Relaxed point defects in LaAlO3 (R-3c)

Each is one defect in a periodic cell, named by the atoms that it adds and removes. Nearby atoms may have rearranged, and its site needn't be the most stable one. Unless it was free, the lattice is the bulk crystal's, which may come from another functional.

N in place of one O atom (Al16La16NO47, charge +1, atomic moments summing to 1.5 μB), loosely relaxed in r2SCAN:
80
Lattice="-5.3684 3.0994 8.7403 -5.3684 -3.0994 -8.7403 0 -6.1989 8.7403" pbc="T T T"
La -5.428 -3.109 -5.464
Al -8.045 -1.546 -4.362
O -5.521 -4.659 -3.277
O -3.927 -2.479 -3.308
O -6.625 -2.2 -3.284
Al -5.37 -3.115 -2.189
La -5.39 -6.205 -1.094
O -4.098 -4.012 -1.103
O -6.782 -3.747 -1.093
La -8.052 -1.558 -1.104
O -5.216 -1.556 -1.091
La -2.68 -1.548 -1.08
Al -5.368 -9.294 0.003
Al -2.685 -4.641 0.001
O -5.523 -7.754 1.097
O -3.957 -5.554 1.079
O -6.638 -5.299 1.095
O -8.203 -3.115 1.079
La -5.361 -3.111 1.091
O -2.841 -3.102 1.09
O -6.634 -0.889 1.135
O -1.263 -0.911 1.094
O -9.303 -0.634 1.108
O -3.944 -0.641 1.09
Al -5.368 -6.205 2.182
Al -8.067 -1.625 2.16
Al -2.683 -1.559 2.176
O -4.089 -7.115 3.271
O -6.778 -6.851 3.284
La -8.057 -4.671 3.279
O -5.213 -4.652 3.275
La -2.684 -4.636 3.274
O -6.799 -2.46 3.288
O -1.423 -2.45 3.279
O -9.478 -2.199 3.273
O -4.102 -2.194 3.275
N -7.945 -0.001 3.275
La -5.271 0.001 3.28
O -2.558 0.001 3.273
Al -2.672 -7.675 4.396
Al -5.37 -3.102 4.373
O -6.624 0.894 5.428
O -8.202 -6.209 5.472
La -5.377 -6.19 5.468
O -2.844 -6.195 5.484
O -6.638 -4.012 5.466
O -1.269 -4.013 5.455
O -9.321 -3.754 5.469
O -3.952 -3.747 5.461
La -8.047 -1.604 5.52
O -5.518 -1.559 5.466
La -2.679 -1.566 5.48
O -3.94 0.634 5.462
Al -5.365 -0.006 6.55
Al -8.05 -4.663 6.554
Al -2.684 -4.649 6.558
O -7.895 -3.098 7.644
La -5.344 -3.101 7.649
O -2.534 -3.098 7.642
O -4.104 -0.906 7.647
O -6.789 -0.638 7.642
O -5.214 1.556 7.641
O -6.787 -5.56 7.656
O -1.415 -5.553 7.651
O -9.463 -5.286 7.659
O -4.103 -5.288 7.655
Al -5.364 -6.19 8.747
Al -2.683 -1.555 8.736
La -8.046 -4.599 9.773
O -5.52 -4.649 9.842
La -2.678 -4.634 9.814
O -3.954 -2.461 9.827
O -6.639 -2.195 9.825
La -5.378 -0.011 9.828
Al -5.37 -3.097 10.926
O -4.092 -4.001 12.021
O -6.784 -3.721 12.024
O -5.21 -1.545 12.01
Al -5.369 -0.003 13.107
La -5.356 -3.086 14.205

N in place of one O atom (Al16La16NO47, charge +3), loosely relaxed in r2SCAN:
80
Lattice="-5.3684 3.0994 8.7403 -5.3684 -3.0994 -8.7403 0 -6.1989 8.7403" pbc="T T T"
La -5.472 -3.058 -5.43
O -3.93 -2.513 -3.399
O -6.67 -2.271 -3.267
O -5.525 -4.703 -3.167
Al -5.38 -3.101 -2.174
La -5.422 -6.171 -1.105
O -4.076 -3.895 -1.077
La -8.056 -1.566 -1.141
O -5.257 -1.495 -1.131
La -2.729 -1.542 -1.07
O -6.764 -3.72 -1.006
Al -2.697 -4.585 -0.008
O -3.89 -0.665 1.014
O -5.463 -7.762 1.094
O -4.025 -5.42 1.085
O -6.684 -5.349 1.134
O -8.276 -3.188 1.133
La -5.316 -3.203 1.12
O -2.752 -3.079 1.113
O -6.55 -0.945 1.108
O -1.127 -0.896 1.157
O -8.859 -0.511 1.286
N -7.536 -0.309 1.973
Al -5.371 -6.22 2.199
Al -2.682 -1.541 2.195
Al -8.147 -1.992 2.363
O -4.023 -7.172 3.227
O -4.155 -2.212 3.226
O -6.746 -6.916 3.314
La -8.071 -4.823 3.338
O -5.234 -4.702 3.319
La -2.69 -4.597 3.32
La -5.25 0.049 3.316
O -2.637 0.017 3.264
O -6.828 -2.549 3.362
O -1.456 -2.406 3.352
O -9.533 -2.081 3.388
Al -5.377 -3.121 4.395
Al -0.023 -3.102 4.403
Al -2.687 1.53 4.4
Al -2.702 -7.588 4.463
O -6.687 0.814 5.349
O -9.321 -3.818 5.429
O -3.937 -3.737 5.433
O -8.153 -6.234 5.508
La -5.406 -6.169 5.5
O -2.872 -6.183 5.531
O -6.624 -4.022 5.528
O -1.27 -4.039 5.468
O -5.505 -1.562 5.473
La -2.7 -1.557 5.491
O -3.99 0.674 5.466
La -8.055 -1.6 5.566
Al -8.068 -4.659 6.575
Al -2.709 -4.619 6.56
Al -5.375 -0.001 6.552
O -4.14 -5.22 7.636
La -5.353 -3.073 7.63
O -2.55 -3.056 7.616
O -7.985 -3.03 7.608
O -6.829 -5.519 7.727
O -1.503 -5.523 7.677
O -9.509 -5.296 7.654
O -4.098 -0.861 7.655
O -6.776 -0.623 7.651
O -5.219 1.598 7.675
Al -5.331 -6.125 8.714
Al -0.118 -6.11 8.658
Al -2.707 -1.565 8.753
La -8.071 -4.383 9.732
La -2.707 -4.618 9.815
O -3.998 -2.489 9.8
O -6.683 -2.241 9.806
La -5.454 -0.072 9.816
O -5.478 -4.691 9.906
Al -5.385 -3.109 10.929
O -5.257 -1.508 11.967
O -4.076 -3.927 12.067
O -6.79 -3.76 12.056
La -5.358 -3.069 14.2

N in place of one O atom (Al16La16NO47, atomic moments summing to 0.7 μB), relaxed in r2SCAN:
80
Lattice="-5.3684 3.0994 8.7403 -5.3684 -3.0994 -8.7403 0 -6.1989 8.7403" pbc="T T T"
La -5.374 -3.089 -5.475
Al -8.048 -1.55 -4.366
O -5.53 -4.662 -3.264
O -3.939 -2.481 -3.309
O -6.624 -2.198 -3.285
Al -5.367 -3.107 -2.187
La -5.366 -6.199 -1.092
O -4.096 -4.005 -1.099
O -6.782 -3.73 -1.083
La -8.055 -1.55 -1.091
La -2.678 -1.554 -1.088
O -5.203 -1.543 -1.104
O -5.522 -7.762 1.108
O -3.958 -5.565 1.076
O -6.633 -5.292 1.097
O -8.222 -3.119 1.09
La -5.365 -3.101 1.099
O -2.849 -3.108 1.102
O -6.638 -0.912 1.101
O -1.276 -0.917 1.08
O -9.331 -0.675 1.06
O -3.954 -0.644 1.098
Al -5.367 -6.193 2.189
Al -8.06 -1.584 2.174
Al -2.684 -1.551 2.184
O -4.111 -7.07 3.292
O -6.786 -6.833 3.285
La -8.052 -4.661 3.281
O -5.192 -4.645 3.277
La -2.685 -4.646 3.276
O -6.779 -2.519 3.253
O -1.416 -2.451 3.277
O -9.47 -2.176 3.288
O -4.096 -2.18 3.291
N -7.898 -0.002 3.279
La -5.346 -0.009 3.303
O -2.527 0.009 3.267
Al -2.668 -7.712 4.386
Al -10.734 -3.098 4.369
Al -5.368 -3.106 4.37
O -1.267 -4.02 5.448
O -8.204 -6.21 5.478
La -5.37 -6.194 5.462
O -2.86 -6.195 5.485
O -6.63 -4.017 5.466
O -9.315 -3.746 5.463
O -3.951 -3.728 5.474
La -8.036 -1.563 5.469
La -2.675 -1.554 5.468
O -5.543 -1.543 5.453
O -3.94 0.624 5.457
O -6.616 0.957 5.504
Al -8.048 -4.652 6.562
Al -2.684 -4.645 6.56
Al -5.366 0.006 6.56
O -1.415 -5.557 7.648
O -7.891 -3.094 7.641
O -2.507 -3.094 7.641
O -4.102 -0.921 7.638
O -5.197 1.55 7.644
O -6.787 -5.558 7.657
O -9.47 -5.277 7.657
O -4.101 -5.272 7.669
La -5.37 -3.105 7.657
O -6.781 -0.636 7.659
Al -5.368 -6.192 8.749
Al -8.052 -1.552 8.742
Al -2.683 -1.556 8.737
Al -5.368 3.092 8.736
La -8.072 -4.658 9.843
La -2.684 -4.649 9.831
O -3.951 -2.479 9.819
O -6.636 -2.193 9.835
La -5.371 0.004 9.831
O -5.537 -4.657 9.853
Al -5.369 -3.1 10.928
O -4.1 -4.006 12.025
O -6.779 -3.709 12.041
O -5.196 -1.535 12.002
La -5.356 -3.089 14.208

N in place of one O atom (Al16La16NO47, charge +2, atomic moments summing to 0.8 μB), loosely relaxed in r2SCAN:
80
Lattice="-5.3684 3.0994 8.7403 -5.3684 -3.0994 -8.7403 0 -6.1989 8.7403" pbc="T T T"
La -5.455 -3.124 -5.487
O -5.245 -4.592 -3.424
O -6.649 -2.287 -3.29
O -3.959 -2.265 -3.237
Al -5.361 -3.117 -2.207
O -6.725 -4.025 -1.245
La -8.085 -1.56 -1.166
La -5.399 -6.205 -1.118
O -4.052 -3.899 -1.111
La -2.642 -1.562 -1.138
O -5.504 -1.607 -0.929
Al -8.038 -4.64 -0.013
Al -2.691 -4.62 -0.029
O -7.847 -2.96 0.901
O -5.298 -7.685 0.988
O -2.629 -3.012 0.966
O -6.688 -5.392 1.085
La -5.317 -3.16 1.089
O -9.445 -0.822 1.119
O -4.161 -0.742 1.142
O -1.406 -0.65 1.145
O -4.002 -5.325 1.169
O -7.16 -0.254 2.062
Al -5.372 -6.209 2.177
Al -8.205 -1.784 2.2
Al -2.717 -1.556 2.169
O -9.478 -2.561 3.139
O -6.716 -7.085 3.179
O -4.07 -2.422 3.171
N -8.002 -0.09 3.205
O -4.037 -7.051 3.256
La -8.053 -4.723 3.309
La -2.668 -4.627 3.282
O -6.814 -2.454 3.317
O -1.387 -2.368 3.259
O -5.427 -4.748 3.378
O -2.713 -0.07 3.372
La -5.179 0.064 3.394
Al -8.008 -7.742 4.381
Al -5.369 -3.116 4.369
O -2.578 -6.114 5.337
O -7.923 -6.154 5.399
La -5.338 -6.213 5.402
O -9.35 -3.867 5.449
O -3.97 -3.827 5.44
O -5.293 -1.498 5.377
O -6.677 0.797 5.422
La -8.047 -1.627 5.507
La -2.669 -1.577 5.466
O -3.986 0.863 5.544
O -6.631 -3.835 5.629
O -1.308 -3.748 5.569
Al -2.664 -4.643 6.534
Al -5.368 -0.007 6.55
Al -8.042 -4.68 6.572
O -4.012 -5.547 7.474
O -6.743 -0.87 7.528
O -9.413 -5.531 7.561
O -1.352 -5.451 7.628
La -5.33 -3.061 7.633
O -8.142 -3.134 7.687
O -4.053 -0.806 7.655
O -5.471 1.477 7.716
O -6.781 -5.522 7.813
O -2.785 -3.179 7.753
Al -5.236 -6.117 8.63
Al -5.376 3.087 8.733
O -5.235 -4.567 9.696
La -2.65 -4.616 9.819
La -8.109 -4.466 9.76
O -6.692 -2.285 9.789
La -5.439 -0.024 9.802
O -3.995 -2.159 9.954
Al -5.366 -3.096 10.918
O -6.712 -3.964 11.889
O -4.012 -3.908 12.022
O -5.495 -1.653 12.132
Al -7.999 -4.585 13.092
Al -5.378 -0.031 13.096
La -5.364 -3.071 14.203

N in place of one O atom (Al40La40NO119, charge -1), relaxed in r2SCAN:
200
Lattice="-2.6842 -4.6492 13.1104 8.0526 7.7486 8.7403 -13.421 1.5497 4.3701" pbc="T T T"
O -2.528 -0.001 3.278
La 0.07 -0.001 3.282
O 1.241 2.252 3.312
Al -8.056 1.541 4.365
Al -2.683 1.545 4.37
O -9.312 0.587 5.405
O -12.022 0.858 5.412
La -2.681 -1.542 5.459
O -3.95 0.631 5.462
O -6.631 0.907 5.457
O -1.271 0.917 5.472
O -8.231 3.087 5.478
La -5.38 3.087 5.47
O -2.856 3.097 5.466
La 0.006 3.093 5.464
O 2.521 3.11 5.474
Al -10.735 0.002 6.558
Al -5.377 0.001 6.56
Al -0.007 0.007 6.567
Al -2.688 4.647 6.557
Al 2.683 4.649 6.557
O -4.108 -0.916 7.649
O -1.427 -0.639 7.647
La -8.127 1.547 7.649
O -5.188 1.549 7.649
N -10.593 1.55 7.647
O -6.789 3.74 7.648
O 2.85 6.197 7.644
La 5.369 6.197 7.649
O -6.788 -0.644 7.652
La -2.685 1.55 7.65
O 0.141 1.551 7.674
O -1.429 3.737 7.654
O 3.947 3.733 7.653
O -4.109 4.015 7.653
O 1.259 4.015 7.657
O -9.461 4.073 7.682
Al -2.687 -1.552 8.741
Al -10.735 3.095 8.742
Al -5.379 3.095 8.74
Al -0.007 3.1 8.749
Al 8.045 7.741 8.733
O -3.949 -2.468 9.832
O -6.634 -2.179 9.841
O -1.266 -2.186 9.834
O -13.571 0.01 9.823
La -10.748 0.045 9.775
O -8.231 0.006 9.825
La -5.379 0.005 9.828
O -2.85 -0.001 9.836
La -0.003 -0.002 9.839
O -6.631 2.186 9.843
O -1.269 2.189 9.845
O -3.95 2.465 9.838
O 1.418 2.468 9.843
O -5.531 4.647 9.836
La -2.691 4.647 9.834
O -0.17 4.647 9.837
La 2.686 4.648 9.836
O 5.201 4.648 9.837
La -8.058 4.65 9.831
O -3.951 6.829 9.827
O 1.422 6.819 9.821
O 6.783 6.828 9.827
O -1.265 7.11 9.829
O 4.104 7.113 9.833
O -12.022 2.237 9.886
O -9.312 2.505 9.892
Al -5.373 -3.096 10.93
Al -2.691 1.55 10.93
Al 2.68 1.547 10.93
Al -8.056 1.553 10.935
Al -5.375 6.198 10.922
Al 0 6.197 10.923
Al 5.372 6.202 10.93
O -10.577 -1.563 12.036
La -2.68 -1.554 12.026
La -13.416 -1.545 12.018
La -8.068 -1.548 12.014
O -5.203 -1.549 12.017
O -12.167 0.637 12.027
O -6.797 0.624 12.016
O -1.431 0.636 12.024
O -9.475 0.913 12.03
O -4.113 0.918 12.022
O 1.255 0.919 12.024
La -10.743 3.1 12.015
O -7.876 3.092 12.045
La -5.374 3.1 12.019
O -2.529 3.102 12.023
La -0.006 3.095 12.022
O 2.847 3.098 12.022
O -4.11 5.287 12.017
O 1.261 5.278 12.015
O -6.794 5.562 12.02
O -1.421 5.564 12.02
O 3.942 5.564 12.019
La -2.692 7.745 12.026
La 2.684 7.746 12.019
O -5.229 7.752 11.992
O 0.18 7.751 11.993
Al -10.741 -0.002 13.107
Al -5.374 -0.005 13.109
Al -0.005 -0.009 13.116
Al -8.051 4.647 13.117
Al -2.687 4.649 13.114
Al 2.683 4.647 13.112
O -8.225 -3.105 14.208
La -5.363 -3.105 14.212
O -2.833 -3.113 14.222
O -12.004 -0.917 14.203
O -6.633 -0.923 14.203
O -1.268 -0.916 14.205
O -9.318 -0.636 14.209
O -3.95 -0.643 14.199
O -10.905 1.548 14.209
La -8.06 1.545 14.206
O -5.538 1.544 14.206
La -2.69 1.549 14.207
O -0.168 1.546 14.207
La 2.679 1.546 14.207
O -9.316 3.733 14.211
O -3.953 3.73 14.206
O 1.422 3.728 14.202
O -6.633 4.017 14.214
O -1.262 4.008 14.207
O 4.107 4.016 14.204
La -5.364 6.204 14.21
O -2.848 6.183 14.201
La -0.005 6.196 14.206
O 2.521 6.195 14.205
Al -8.058 -1.552 15.299
Al -13.426 -1.55 15.304
Al -2.691 -1.541 15.301
Al -5.378 3.095 15.3
Al -0.001 3.094 15.3
O -12.16 -2.465 16.382
O -6.797 -2.469 16.389
O -14.853 -2.186 16.384
O -9.48 -2.178 16.398
O -4.119 -2.176 16.389
O -13.264 0.013 16.371
La -10.753 -0.01 16.395
O -7.889 -0.004 16.389
La -5.374 -0.003 16.392
O -2.542 0.022 16.378
La -0.01 -0.005 16.392
O -9.483 2.178 16.391
O -4.119 2.185 16.393
O 1.261 2.178 16.387
O -6.803 2.455 16.389
O -1.427 2.468 16.394
O 3.944 2.478 16.393
La -8.054 4.647 16.39
O -5.229 4.627 16.404
O 0.179 4.631 16.399
O 5.531 4.65 16.39
La -2.698 4.653 16.389
La 2.682 4.653 16.389
O -6.802 6.826 16.395
O -1.408 6.775 16.36
O -4.127 7.048 16.361
Al -8.06 1.543 17.482
Al -2.693 1.553 17.482
Al 2.683 1.551 17.479
Al -5.375 6.189 17.481
Al -0.002 6.192 17.479
La -13.432 -1.597 18.635
O -9.319 0.622 18.567
O -3.953 0.634 18.575
O 1.422 0.634 18.57
O -11.997 0.915 18.571
O -6.635 0.914 18.576
O -1.268 0.916 18.576
O -8.22 3.097 18.576
La -5.373 3.1 18.576
O -2.854 3.098 18.577
La -0.003 3.1 18.572
O 2.517 3.1 18.578
O -6.633 5.288 18.581
O -1.26 5.276 18.575
O -3.951 5.562 18.577
Al -10.738 0.003 19.671
Al -8.056 4.652 19.669
Al -2.688 4.655 19.665
O -10.556 1.568 20.743
La -8.055 1.544 20.76
O -5.21 1.55 20.757
La -2.689 1.55 20.758
O -6.796 3.732 20.759
O -1.426 3.728 20.756
O 3.939 3.741 20.766
O -4.113 4.013 20.759
O 1.256 4.019 20.763
Al -0.003 3.097 21.85
Al -5.372 3.098 21.852
O -9.319 2.461 22.936
O -5.536 4.647 22.944
La -2.69 4.649 22.943
La -8.056 4.65 22.942
